Relaxed surfaces of Ti5Co2Zn4 (I4/mmm)

Miller indices refer to the conventional cell with roughly a = 3.0 Å, c = 37.0 Å. A slab's termination, or an adsorbate's site, needn't be the most stable one. Unless it was free, the lattice is the bulk crystal's, which may come from another functional.

A (108) slab (20 Co, 50 Ti and 40 Zn atoms), relaxed in r2SCAN with the first 42 atoms held:
110
Lattice="2.9402 0 0 0 43.9109 0 0 0 26.7352" pbc="T T F"
Ti 1.47 21.767 11.129
Zn 0 35.414 11.081
Ti 1.47 33.048 11.321
Zn 0 19.46 11.406
Ti 0 3.15 11.505
Zn 0 30.751 11.605
Ti 1.47 17.163 11.69
Co 1.47 1.085 11.937
Zn 0 14.797 11.93
Ti 1.47 28.444 11.882
Zn 1.47 12.671 12.322
Co 0 26.383 12.316
Ti 0 42.935 12.37
Ti 0 10.305 12.562
Zn 1.47 40.628 12.647
Ti 1.47 24.318 12.747
Zn 1.47 8.008 12.846
Ti 0 38.331 12.932
Ti 0 5.701 13.124
Co 0 22.253 13.178
Zn 1.47 35.965 13.172
Co 1.47 3.64 13.557
Ti 1.47 20.192 13.611
Zn 0 33.839 13.563
Ti 1.47 31.473 13.804
Zn 0 17.885 13.889
Ti 0 1.575 13.988
Zn 0 29.176 14.088
Ti 1.47 15.588 14.173
Zn 0 13.222 14.413
Ti 1.47 26.869 14.365
Co 1.47 43.421 14.42
Zn 1.47 11.096 14.805
Co 0 24.808 14.798
Ti 0 41.36 14.853
Ti 0 8.73 15.045
Zn 1.47 39.053 15.13
Ti 1.47 22.743 15.23
Zn 1.47 6.433 15.329
Ti 0 36.756 15.414
Ti 0 4.126 15.607
Zn 1.47 34.39 15.655
Zn 1.47 15.578 7.528
Ti 0 2.091 7.639
Co 0 29.481 7.555
Ti 0 13.277 7.747
Ti 1.47 27.459 7.725
Zn 1.47 43.595 7.652
Zn 1.47 10.907 7.906
Ti 0 8.585 7.992
Ti 0 41.297 8.083
Zn 1.47 38.948 8.269
Co 0 25.491 8.412
Ti 1.47 23.49 8.503
Zn 0 36.852 8.642
Ti 0 4.92 8.912
Co 1.47 6.996 8.929
Zn 0 21.11 8.921
Zn 0 32.188 9.037
Ti 1.47 34.538 8.953
Ti 1.47 18.741 9.286
Ti 1.47 29.959 9.358
Co 1.47 2.871 9.472
Zn 0 16.394 9.459
Ti 0 0.634 9.803
Co 0 27.917 9.836
Zn 1.47 14.196 9.914
Ti 0 11.84 10.089
Zn 1.47 9.522 10.209
Zn 1.47 42.21 10.183
Ti 1.47 25.888 10.275
Ti 0 39.872 10.446
Co 0 23.762 10.611
Ti 0 7.299 10.735
Zn 1.47 37.54 10.73
Co 1.47 5.209 11.029
Co 0 20.684 15.706
Ti 1.47 18.594 16
Zn 0 32.264 16.005
Co 1.47 2.131 16.124
Ti 1.47 29.932 16.289
Ti 0 0.005 16.46
Zn 0 16.371 16.526
Ti 1.47 14.053 16.646
Zn 0 27.595 16.552
Zn 0 11.697 16.821
Ti 1.47 25.26 16.932
Co 1.47 41.887 16.899
Zn 1.47 9.498 17.276
Co 0 23.022 17.263
Ti 0 7.151 17.449
Ti 0 39.845 17.378
Zn 1.47 37.616 17.698
Zn 1.47 4.783 17.814
Co 0 18.897 17.806
Ti 1.47 20.973 17.823
Ti 0 35.266 17.782
Zn 1.47 32.952 18.093
Ti 0 2.403 18.232
Co 1.47 0.402 18.323
Zn 0 30.856 18.466
Ti 1.47 17.308 18.743
Ti 1.47 28.508 18.653
Zn 0 14.985 18.829
Ti 1.47 12.616 18.988
Ti 0 42.345 19.01
Ti 1.47 23.803 19.096
Zn 0 26.209 19.083
Zn 0 10.314 19.207
Co 1.47 40.322 19.18

A (106) slab (20 Co, 50 Ti and 40 Zn atoms, net moment 3.3 μB), relaxed in r2SCAN with the first 42 atoms held:
110
Lattice="2.9402 0 0 0 41.0622 0 0 0 27.8183" pbc="T T F"
Ti 1.47 12.119 11.546
Ti 1.47 18.838 11.487
Ti 0 36.009 11.516
Ti 0 2.177 11.7
Zn 1.47 26.46 11.857
Zn 0 9.862 12.1
Co 0 16.844 12.166
Co 1.47 34.012 12.194
Zn 1.47 40.994 12.26
Zn 0 24.396 12.503
Ti 1.47 7.617 12.66
Ti 1.47 14.847 12.844
Ti 0 38.737 12.814
Ti 0 32.018 12.873
Ti 1.47 22.077 13.028
Zn 0 5.297 13.185
Zn 1.47 29.761 13.428
Co 0 12.849 13.522
Co 1.47 36.743 13.494
Zn 0 19.831 13.587
Zn 1.47 3.233 13.831
Ti 0 27.516 13.988
Ti 1.47 17.575 14.142
Ti 1.47 10.856 14.201
Ti 0 34.746 14.171
Ti 0 0.914 14.355
Zn 1.47 25.197 14.512
Zn 0 8.599 14.755
Co 0 15.581 14.821
Co 1.47 32.749 14.849
Zn 1.47 39.731 14.915
Zn 0 23.133 15.158
Ti 1.47 6.354 15.315
Ti 1.47 13.583 15.499
Ti 0 30.755 15.529
Ti 0 37.474 15.469
Ti 1.47 20.813 15.683
Zn 0 4.034 15.84
Zn 1.47 28.498 16.083
Co 1.47 35.48 16.149
Co 0 11.586 16.177
Zn 0 18.568 16.242
Ti 0 0.103 7.493
Ti 1.47 10.142 7.572
Ti 1.47 17.124 7.551
Ti 0 34.495 7.796
Zn 0 7.791 7.953
Ti 1.47 24.507 7.993
Zn 1.47 32.12 8.101
Zn 0 22.202 8.314
Co 0 15.436 8.383
Co 1.47 39.555 8.439
Zn 1.47 5.677 8.537
Ti 1.47 13.475 8.61
Ti 0 37.441 8.747
Ti 1.47 19.943 8.768
Ti 0 29.895 8.806
Ti 0 3.392 9.116
Zn 1.47 27.56 9.116
Co 0 18.031 9.407
Zn 1.47 1.16 9.515
Zn 0 11.321 9.459
Co 1.47 35.492 9.533
Ti 1.47 8.95 9.982
Zn 0 25.648 9.954
Ti 0 33.313 10.13
Ti 1.47 16.062 10.235
Ti 0 40.033 10.231
Ti 1.47 23.323 10.382
Zn 0 6.625 10.533
Co 0 13.997 10.731
Zn 1.47 31.038 10.782
Co 1.47 38 10.787
Zn 0 21.067 10.86
Zn 1.47 4.522 11.171
Ti 0 28.763 11.296
Zn 1.47 1.992 16.545
Ti 0 26.289 16.7
Ti 1.47 9.579 16.821
Ti 0 33.485 16.843
Ti 1.47 16.318 16.902
Ti 0 40.688 17.015
Zn 1.47 23.987 17.096
Zn 0 7.406 17.439
Co 0 14.214 17.454
Co 1.47 31.526 17.517
Zn 1.47 38.377 17.511
Zn 0 21.958 17.717
Ti 1.47 5.147 17.89
Ti 1.47 19.656 18.235
Ti 0 29.539 18.23
Ti 0 36.117 18.24
Ti 1.47 12.172 18.274
Zn 0 2.957 18.638
Co 0 10.059 18.624
Co 1.47 34.142 18.693
Zn 1.47 27.356 18.875
Zn 0 17.476 19.009
Zn 1.47 0.786 19.068
Ti 0 24.983 19.183
Ti 1.47 14.917 19.4
Ti 0 32.231 19.541
Ti 0 39.437 19.499
Ti 1.47 8.309 19.593
Zn 1.47 22.698 19.806
Zn 0 5.985 19.973
Co 0 13.11 20.012
Co 1.47 30.221 19.961
Zn 0 20.562 20.237
Zn 1.47 37.173 20.216

A (106) slab (20 Co, 50 Ti and 40 Zn atoms), relaxed in r2SCAN with the first 40 atoms held:
110
Lattice="2.9402 0 0 0 41.0622 0 0 0 27.9473" pbc="T T F"
Zn 0 31.975 11.642
Ti 1.47 15.196 11.799
Ti 0 5.254 11.953
Ti 1.47 22.426 11.982
Ti 0 39.598 12.012
Ti 1.47 29.656 12.166
Zn 0 12.877 12.323
Co 1.47 3.26 12.632
Zn 1.47 37.341 12.566
Co 0 20.429 12.66
Zn 0 27.411 12.726
Zn 1.47 10.813 12.969
Ti 0 35.096 13.126
Ti 0 1.263 13.31
Ti 1.47 18.435 13.34
Ti 1.47 25.154 13.28
Ti 0 8.493 13.494
Zn 1.47 32.776 13.651
Zn 0 16.178 13.894
Co 0 23.16 13.96
Co 1.47 40.328 13.988
Zn 1.47 6.248 14.053
Zn 0 30.712 14.297
Ti 1.47 13.933 14.454
Ti 0 3.991 14.608
Ti 1.47 21.163 14.637
Ti 0 38.334 14.667
Ti 1.47 28.393 14.821
Zn 0 11.613 14.978
Zn 1.47 36.077 15.221
Co 1.47 1.997 15.287
Co 0 19.165 15.315
Zn 0 26.148 15.381
Zn 1.47 9.549 15.624
Ti 0 33.832 15.781
Ti 1.47 23.891 15.935
Ti 0 0 15.965
Ti 1.47 17.172 15.995
Ti 0 7.23 16.149
Zn 1.47 31.513 16.306
Co 0 22.956 7.461
Zn 0 30.031 7.512
Zn 1.47 13.159 7.853
Ti 1.47 27.7 7.889
Ti 0 3.531 8.016
Ti 1.47 21.131 8.043
Ti 0 37.54 8.063
Ti 0 10.905 8.347
Zn 1.47 35.197 8.449
Zn 0 18.682 8.509
Co 1.47 1.849 8.85
Zn 1.47 8.598 8.793
Co 0 25.95 8.853
Zn 0 33.029 8.851
Ti 0 40.954 9.087
Ti 0 6.351 9.24
Ti 1.47 23.844 9.213
Ti 1.47 16.418 9.254
Ti 1.47 30.852 9.599
Zn 0 14.13 9.701
Co 1.47 4.439 9.871
Zn 1.47 38.793 9.91
Co 0 21.779 10.014
Zn 0 28.598 10.045
Zn 1.47 12.033 10.398
Ti 0 36.427 10.478
Ti 1.47 19.711 10.609
Ti 0 2.479 10.704
Ti 1.47 26.431 10.66
Ti 0 9.732 10.854
Zn 1.47 34.029 10.936
Co 1.47 0.416 11.2
Zn 1.47 7.481 11.333
Zn 0 17.468 11.271
Co 0 24.424 11.296
Zn 0 14.945 16.614
Zn 1.47 4.958 16.676
Co 0 22.01 16.748
Co 1.47 39.064 16.651
Zn 0 29.459 17.012
Ti 1.47 12.694 17.093
Ti 1.47 19.947 17.243
Ti 0 2.715 17.338
Ti 0 37.057 17.288
Zn 0 10.393 17.549
Ti 1.47 27.061 17.469
Co 1.47 0.647 17.933
Zn 1.47 34.89 17.903
Zn 0 24.695 18.038
Co 0 17.987 18.076
Zn 1.47 8.296 18.247
Ti 0 32.637 18.348
Ti 0 6.008 18.693
Ti 1.47 16.075 18.707
Ti 0 39.644 18.734
Ti 1.47 22.534 18.86
Co 0 20.577 19.098
Zn 1.47 30.459 19.097
Co 1.47 37.538 19.094
Zn 0 13.828 19.155
Zn 1.47 3.743 19.438
Zn 0 28.291 19.498
Ti 1.47 11.521 19.6
Ti 0 1.294 19.904
Ti 1.47 18.894 19.931
Ti 1.47 25.948 19.885
Zn 0 9.267 20.095
Ti 0 35.788 20.059
Zn 1.47 33.457 20.435
Co 1.47 40.532 20.486

A (105) slab (16 Co, 40 Ti and 32 Zn atoms), relaxed in r2SCAN with the first 34 atoms held:
88
Lattice="2.9402 0 0 0 39.8875 0 0 0 25.3351" pbc="T T F"
Co 0 13.661 10.892
Co 1.47 33.605 10.892
Zn 0 6.103 11.059
Zn 1.47 26.047 11.059
Ti 1.47 18.417 11.197
Ti 0 38.361 11.197
Ti 1.47 11.717 11.703
Ti 0 31.661 11.703
Zn 1.47 4.087 11.841
Zn 0 24.031 11.841
Co 0 16.473 12.007
Co 1.47 36.417 12.007
Zn 0 9.502 12.406
Zn 1.47 29.446 12.406
Ti 0 1.808 12.519
Ti 1.47 21.751 12.519
Ti 1.47 14.525 12.817
Ti 0 34.469 12.817
Ti 1.47 7.299 13.114
Ti 0 27.243 13.114
Zn 0 19.549 13.227
Zn 1.47 39.492 13.227
Co 0 12.578 13.626
Co 1.47 32.521 13.626
Zn 0 5.02 13.792
Zn 1.47 24.964 13.792
Ti 1.47 17.334 13.93
Ti 0 37.277 13.93
Ti 1.47 10.633 14.436
Ti 0 30.577 14.436
Zn 1.47 3.004 14.574
Zn 0 22.947 14.574
Co 0 15.389 14.741
Co 1.47 35.333 14.741
Ti 1.47 16.659 7.431
Ti 0 36.603 7.431
Zn 1.47 1.944 7.846
Zn 0 21.888 7.846
Ti 1.47 9.348 7.913
Ti 0 29.292 7.913
Co 0 14.896 8.338
Co 1.47 34.839 8.338
Ti 1.47 19.56 8.356
Ti 0 39.504 8.356
Zn 0 7.046 8.482
Zn 1.47 26.99 8.482
Ti 1.47 12.947 8.81
Ti 0 32.89 8.81
Zn 1.47 4.934 9.017
Zn 0 24.878 9.017
Co 0 17.632 9.209
Co 1.47 37.576 9.209
Zn 0 10.771 9.63
Zn 1.47 30.714 9.63
Ti 0 2.809 9.897
Ti 1.47 22.753 9.897
Ti 1.47 15.65 10.114
Ti 0 35.594 10.114
Ti 1.47 8.448 10.388
Ti 0 28.392 10.388
Zn 1.47 0.611 10.491
Zn 0 20.554 10.491
Ti 0 0.688 15.24
Zn 0 8.514 15.155
Ti 1.47 20.632 15.24
Zn 1.47 28.458 15.155
Ti 1.47 6.306 15.729
Ti 1.47 13.356 15.667
Ti 0 26.25 15.729
Ti 0 33.3 15.667
Zn 0 18.341 15.975
Zn 1.47 38.285 15.975
Co 0 11.274 16.18
Co 1.47 31.218 16.18
Zn 0 4.191 16.615
Zn 1.47 24.135 16.615
Ti 1.47 16.152 16.761
Ti 0 36.095 16.761
Zn 1.47 2.086 17.155
Zn 0 22.03 17.155
Ti 1.47 9.559 17.252
Co 0 14.352 17.336
Ti 0 29.503 17.252
Co 1.47 34.296 17.336
Ti 1.47 19.722 17.713
Ti 0 39.666 17.713
Zn 0 7.253 17.764
Zn 1.47 27.196 17.764

A (105) slab (16 Co, 40 Ti and 32 Zn atoms, net moment 0.7 μB), relaxed in r2SCAN with the first 34 atoms held:
88
Lattice="2.9402 0 0 0 39.8875 0 0 0 25.633" pbc="T T F"
Co 0 16.912 10.892
Co 1.47 36.856 10.892
Zn 0 9.355 11.059
Zn 1.47 29.298 11.059
Ti 0 1.725 11.197
Ti 1.47 21.668 11.197
Ti 1.47 14.968 11.703
Ti 0 34.912 11.703
Zn 1.47 7.338 11.841
Zn 0 27.282 11.841
Co 0 19.724 12.007
Co 1.47 39.668 12.007
Zn 0 12.753 12.406
Zn 1.47 32.697 12.406
Ti 0 5.059 12.519
Ti 1.47 25.002 12.519
Ti 1.47 17.776 12.817
Ti 0 37.72 12.817
Ti 1.47 10.55 13.114
Ti 0 30.494 13.114
Zn 1.47 2.856 13.227
Zn 0 22.8 13.227
Co 0 15.829 13.626
Co 1.47 35.772 13.626
Zn 0 8.271 13.792
Zn 1.47 28.215 13.792
Ti 0 0.641 13.93
Ti 1.47 20.585 13.93
Ti 1.47 13.884 14.436
Ti 0 33.828 14.436
Zn 1.47 6.255 14.574
Zn 0 26.198 14.574
Co 0 18.64 14.741
Co 1.47 38.584 14.741
Ti 0 39.859 7.433
Zn 1.47 5.197 7.845
Ti 1.47 12.584 7.92
Zn 0 25.044 7.871
Ti 0 32.543 7.913
Co 0 17.949 8.297
Co 1.47 38.094 8.339
Ti 0 2.871 8.357
Ti 1.47 22.736 8.379
Zn 0 10.277 8.477
Zn 1.47 30.239 8.482
Ti 0 36.144 8.81
Ti 1.47 16.149 8.873
Zn 1.47 8.173 9.019
Zn 0 28.126 9.02
Co 1.47 0.94 9.21
Co 0 21.028 9.456
Zn 1.47 33.967 9.629
Zn 0 13.959 9.663
Ti 0 6.054 9.9
Ti 1.47 26.002 9.902
Ti 1.47 18.945 9.964
Ti 0 38.846 10.114
Ti 1.47 11.67 10.389
Ti 0 31.646 10.389
Zn 1.47 3.859 10.494
Zn 0 23.789 10.475
Zn 0 11.742 15.117
Ti 0 3.94 15.244
Ti 1.47 23.853 15.244
Zn 1.47 31.707 15.158
Ti 1.47 16.663 15.512
Ti 1.47 9.552 15.726
Ti 0 29.495 15.731
Ti 0 36.552 15.667
Zn 1.47 1.648 15.975
Zn 0 21.535 16.001
Co 1.47 34.469 16.178
Co 0 14.71 16.418
Zn 0 7.437 16.614
Zn 1.47 27.371 16.613
Ti 1.47 19.363 16.829
Ti 0 39.346 16.761
Zn 1.47 5.334 17.156
Ti 1.47 12.768 17.237
Zn 0 25.259 17.151
Co 0 17.42 17.287
Ti 0 32.76 17.254
Co 1.47 37.544 17.337
Ti 0 3.027 17.714
Ti 1.47 22.956 17.72
Zn 0 10.444 17.77
Zn 1.47 30.453 17.762
Ti 1.47 15.669 18.2

A (103) slab (16 Co, 40 Ti and 32 Zn atoms), relaxed in r2SCAN with the first 30 atoms held:
88
Lattice="2.9402 0 0 0 38.1142 0 0 0 26.1417" pbc="T T F"
Co 0 16.565 11.291
Co 1.47 35.622 11.291
Ti 1.47 11.268 11.542
Ti 0 30.325 11.542
Ti 0 5.748 11.74
Ti 1.47 24.805 11.74
Co 1.47 0.451 11.991
Co 0 19.508 11.991
Ti 1.47 14.757 12.372
Ti 0 33.814 12.372
Zn 0 9.109 12.539
Zn 1.47 28.166 12.539
Zn 1.47 3.669 12.756
Zn 0 22.726 12.756
Ti 1.47 17.696 13.071
Ti 0 36.753 13.071
Zn 0 12.666 13.385
Zn 1.47 31.723 13.385
Zn 1.47 7.226 13.602
Zn 0 26.283 13.602
Ti 0 1.578 13.77
Ti 1.47 20.635 13.77
Co 0 15.885 14.151
Co 1.47 34.942 14.151
Ti 1.47 10.588 14.402
Ti 0 29.645 14.402
Ti 0 5.067 14.6
Ti 1.47 24.124 14.6
Co 0 18.827 14.851
Co 1.47 37.884 14.851
Ti 0 37.987 7.425
Zn 1.47 33.227 7.589
Zn 0 14.141 7.685
Zn 1.47 8.501 8.036
Ti 0 2.858 8.063
Ti 1.47 21.789 8.075
Zn 0 27.532 8.05
Co 0 17.109 8.506
Co 1.47 36.354 8.51
Ti 1.47 12.033 8.798
Ti 0 31.154 8.785
Ti 0 6.404 8.98
Ti 1.47 25.431 8.99
Co 1.47 0.988 9.075
Co 0 20.352 9.305
Ti 0 34.514 9.401
Ti 1.47 15.473 9.46
Zn 1.47 28.93 9.624
Zn 0 9.837 9.651
Zn 1.47 4.336 9.847
Zn 0 23.324 9.803
Ti 1.47 18.404 10.052
Ti 0 37.4 10.232
Zn 0 13.39 10.594
Zn 1.47 32.47 10.599
Ti 0 2.25 10.85
Zn 1.47 7.924 10.79
Zn 0 26.987 10.778
Ti 1.47 21.313 10.948
Ti 0 33.137 15.194
Ti 1.47 14.086 15.293
Zn 0 8.411 15.352
Zn 1.47 27.463 15.364
Zn 1.47 2.945 15.548
Zn 0 21.98 15.542
Ti 1.47 17.05 15.91
Ti 0 36.046 16.089
Zn 0 11.997 16.293
Zn 1.47 31.126 16.34
Zn 1.47 6.497 16.49
Zn 0 25.519 16.518
Ti 0 0.862 16.682
Ti 1.47 19.937 16.74
Co 1.47 34.097 16.836
Co 0 15.35 17.071
Ti 1.47 9.931 17.162
Ti 0 29.018 17.152
Ti 0 4.302 17.344
Ti 1.47 23.295 17.356
Co 0 18.099 17.632
Co 1.47 37.34 17.636
Zn 0 7.834 18.106
Ti 1.47 13.476 18.075
Zn 1.47 26.917 18.091
Ti 0 32.662 18.067
Zn 1.47 2.194 18.457
Zn 0 21.223 18.554
Ti 1.47 16.467 18.717

A (103) slab (16 Co, 40 Ti and 32 Zn atoms), relaxed in r2SCAN with the first 34 atoms held:
88
Lattice="2.9402 0 0 0 38.1142 0 0 0 25.8271" pbc="T T F"
Zn 1.47 6.546 10.742
Zn 0 25.603 10.742
Ti 0 0.898 10.91
Ti 1.47 19.955 10.91
Co 0 15.204 11.291
Co 1.47 34.261 11.291
Ti 1.47 9.907 11.542
Ti 0 28.964 11.542
Ti 0 4.387 11.74
Ti 1.47 23.444 11.74
Co 0 18.147 11.991
Co 1.47 37.204 11.991
Ti 1.47 13.396 12.372
Ti 0 32.453 12.372
Zn 0 7.748 12.539
Zn 1.47 26.805 12.539
Zn 1.47 2.308 12.756
Zn 0 21.365 12.756
Ti 1.47 16.335 13.071
Ti 0 35.392 13.071
Zn 0 11.305 13.385
Zn 1.47 30.362 13.385
Zn 1.47 5.865 13.602
Zn 0 24.922 13.602
Ti 0 0.217 13.77
Ti 1.47 19.274 13.77
Co 0 14.524 14.151
Co 1.47 33.581 14.151
Ti 1.47 9.227 14.402
Ti 0 28.284 14.402
Ti 0 3.706 14.6
Ti 1.47 22.763 14.6
Co 0 17.466 14.851
Co 1.47 36.523 14.851
Ti 1.47 17.639 7.447
Ti 0 36.696 7.447
Zn 0 12.789 7.602
Zn 1.47 31.846 7.602
Ti 0 1.504 8.049
Zn 1.47 7.125 8.033
Ti 1.47 20.561 8.049
Zn 0 26.182 8.033
Co 0 15.975 8.507
Co 1.47 35.032 8.507
Ti 1.47 10.719 8.788
Ti 0 29.776 8.788
Ti 0 5.012 8.962
Ti 1.47 24.069 8.962
Co 0 18.73 9.129
Co 1.47 37.787 9.129
Ti 1.47 14.114 9.394
Ti 0 33.172 9.394
Zn 0 8.502 9.63
Zn 1.47 27.559 9.63
Zn 1.47 2.948 9.852
Zn 0 22.005 9.852
Ti 1.47 16.991 10.237
Ti 0 36.048 10.237
Zn 0 12.059 10.588
Zn 1.47 31.116 10.588
Ti 1.47 12.718 15.194
Ti 0 31.775 15.194
Zn 0 7.061 15.355
Zn 1.47 26.118 15.355
Zn 1.47 1.584 15.549
Zn 0 20.641 15.549
Ti 1.47 15.628 16.089
Ti 0 34.685 16.089
Zn 0 10.71 16.34
Zn 1.47 29.767 16.34
Zn 1.47 5.144 16.491
Zn 0 24.201 16.491
Ti 1.47 18.557 16.681
Ti 0 37.614 16.681
Co 0 13.679 16.835
Co 1.47 32.736 16.835
Ti 1.47 8.604 17.154
Ti 0 27.661 17.154
Ti 0 2.947 17.341
Ti 1.47 22.004 17.341
Co 0 16.921 17.635
Co 1.47 35.978 17.635
Zn 0 6.505 18.094
Ti 1.47 12.244 18.07
Zn 1.47 25.562 18.094
Ti 0 31.301 18.07
Zn 1.47 0.838 18.453
Zn 0 19.895 18.453

A (102) slab (16 Co, 40 Ti and 32 Zn atoms, net moment 5.2 μB), relaxed in r2SCAN with the first 33 atoms held:
88
Lattice="2.9402 0 0 0 37.5429 0 0 0 26.2031" pbc="T T F"
Zn 0 22.612 11.133
Zn 1.47 31.63 11.075
Ti 0 5.605 11.413
Ti 1.47 14.636 11.357
Co 1.47 34.898 11.593
Zn 0 26.223 11.706
Ti 1.47 17.62 11.83
Zn 0 9.018 11.954
Co 1.47 0.342 12.067
Ti 0 29.635 12.247
Ti 1.47 20.604 12.303
Zn 0 12.629 12.527
Zn 1.47 3.61 12.585
Ti 0 33.178 12.809
Ti 1.47 24.146 12.865
Co 0 15.896 13.045
Zn 1.47 7.221 13.158
Ti 0 36.161 13.282
Zn 1.47 27.559 13.406
Co 0 18.884 13.519
Ti 1.47 10.634 13.699
Ti 0 1.602 13.755
Zn 0 22.151 14.037
Zn 1.47 31.17 13.979
Ti 0 5.144 14.317
Ti 1.47 14.176 14.261
Co 1.47 34.437 14.497
Zn 0 25.762 14.61
Ti 1.47 17.16 14.734
Zn 0 8.557 14.858
Co 1.47 37.425 14.971
Ti 1.47 20.143 15.207
Ti 0 29.175 15.151
Zn 1.47 8.063 7.507
Ti 0 36.998 7.566
Ti 0 2.446 7.948
Co 0 19.908 7.885
Zn 1.47 28.501 7.878
Ti 1.47 11.542 8.078
Zn 1.47 31.955 8.129
Zn 0 23.105 8.261
Ti 1.47 15.103 8.502
Ti 0 6.044 8.612
Zn 0 26.502 8.736
Co 1.47 35.453 8.786
Ti 1.47 18.106 8.859
Co 1.47 0.686 9.144
Zn 0 9.454 9.069
Ti 1.47 21.058 9.323
Ti 0 30.102 9.43
Zn 1.47 4.044 9.627
Zn 0 13.12 9.642
Ti 0 33.657 9.739
Ti 1.47 24.58 10.021
Co 0 16.43 10.163
Zn 1.47 7.668 10.32
Ti 0 36.596 10.41
Co 0 19.333 10.61
Zn 1.47 27.969 10.556
Ti 0 2.055 10.801
Ti 1.47 11.09 10.79
Zn 1.47 3.109 15.421
Zn 0 12.226 15.378
Ti 0 32.774 15.704
Ti 1.47 23.718 15.786
Co 0 15.438 15.956
Zn 1.47 6.76 16.152
Co 0 18.348 16.413
Zn 1.47 27.138 16.365
Ti 0 35.69 16.354
Ti 1.47 10.256 16.503
Ti 0 1.111 16.705
Zn 1.47 30.803 16.734
Zn 0 21.665 16.882
Ti 0 4.598 17.111
Ti 1.47 13.708 17.242
Co 1.47 33.791 17.311
Zn 0 25.387 17.524
Zn 0 8.295 17.632
Ti 1.47 16.664 17.705
Co 1.47 37.098 17.788
Ti 0 28.963 17.927
Ti 1.47 19.704 18.051
Zn 0 11.658 18.31
Zn 1.47 2.576 18.368
Ti 1.47 23.196 18.457
Ti 0 32.097 18.558
Co 0 14.871 18.676
